Relaxed crystal structures

CsSiTe3 (Cc), relaxed in r2SCAN+rVV10:
{"group": "Cc", "cell": {"a": 8.3, "b": 14.001, "c": 13.378, "beta": 101.3}, "sites": [["Cs", "4a", 0, 0.096, 0], ["Cs", "4a", 0.1008, 0.2512, 0.2679], ["Si", "4a", 0.0953, 0.4216, 0.7147], ["Si", "4a", 0.4533, 0.0553, 0.4698], ["Te", "4a", 0.1516, 0.266, 0.8081], ["Te", "4a", 0.2391, 0.367, 0.0002], ["Te", "4a", 0.2546, 0.1512, 0.5378], ["Te", "4a", 0.3409, 0.477, 0.2209], ["Te", "4a", 0.3577, 0.0049, 0.2824], ["Te", "4a", 0.4854, 0.1181, 0.0298]]}

CsSiH3 (P21/m), relaxed in r2SCAN+rVV10:
{"group": "P2_1/m", "cell": {"a": 5.079, "b": 5.75, "c": 7.32, "beta": 107.68}, "sites": [["Cs", "2e", 0.3909, 0.25, 0.7548], ["Si", "2e", 0.0733, 0.25, 0.1869], ["H", "2e", 0.3657, 0.25, 0.1676], ["H", "4f", 0.141, 0.0546, 0.3384]]}

SbSiSe3 (R-3), relaxed in r2SCAN+rVV10:
{"group": "R-3", "cell": {"a": 6.7, "c": 20.377}, "sites": [["Sb", "6c", 0, 0, 0.3335], ["Si", "6c", 0, 0, 0.0561], ["Se", "18f", 0.0004, 0.3259, 0.0902]]}

ZnSiTe3 (C2221), relaxed in r2SCAN+rVV10:
{"group": "C222_1", "cell": {"a": 16.346, "b": 6.212, "c": 6.031}, "sites": [["Zn", "4a", 0.7539, 0, 0], ["Si", "4a", 0.08, 0, 0], ["Te", "4b", 0, 0.7499, 0.25], ["Te", "8c", 0.1573, 0.2574, 0.247]]}

HgSiSe3 (C2221), relaxed in r2SCAN+rVV10:
{"group": "C222_1", "cell": {"a": 15.157, "b": 6.101, "c": 5.807}, "sites": [["Hg", "4a", 0.7618, 0, 0], ["Si", "4a", 0.0742, 0, 0], ["Se", "4b", 0, 0.7732, 0.25], ["Se", "8c", 0.1436, 0.2517, 0.2266]]}

HgSiSe3 (I-42d), relaxed in r2SCAN+rVV10:
{"group": "I-42d", "cell": {"a": 5.92, "c": 30.246}, "sites": [["Hg", "4a", 0, 0, 0], ["Hg", "4b", 0, 0, 0.5], ["Si", "8c", 0, 0, 0.1612], ["Se", "8d", 0.7636, 0.25, 0.125], ["Se", "16e", 0.2452, 0.2375, 0.196]]}

HgSiSe3 (P21), relaxed in r2SCAN+rVV10:
{"group": "P2_1", "cell": {"a": 8.327, "b": 6.461, "c": 10.1, "beta": 100.37}, "sites": [["Hg", "2a", 0.9793, 0.4869, 0.3622], ["Hg", "2a", 0.4717, 0.495, 0.3779], ["Si", "2a", 0.1255, 0.5361, 0.0358], ["Si", "2a", 0.7121, 0.992, 0.2746], ["Se", "2a", 0.124, 0.1768, 0.0532], ["Se", "2a", 0.6596, 0.1383, 0.0628], ["Se", "2a", 0.694, 0.6423, 0.2452], ["Se", "2a", 0.1996, 0.6733, 0.2458], ["Se", "2a", 0.9699, 0.0786, 0.3732], ["Se", "2a", 0.4848, 0.0858, 0.3584]]}

HgSiSe3 (P42/mnm), relaxed in r2SCAN+rVV10:
{"group": "P4_2/mnm", "cell": {"a": 5.75, "c": 16.894}, "sites": [["Hg", "4d", 0, 0.5, 0.25], ["Si", "4e", 0, 0, 0.0851], ["Se", "4g", 0.2189, -0.2189, 0], ["Se", "8j", 0.248, 0.248, 0.1489]]}
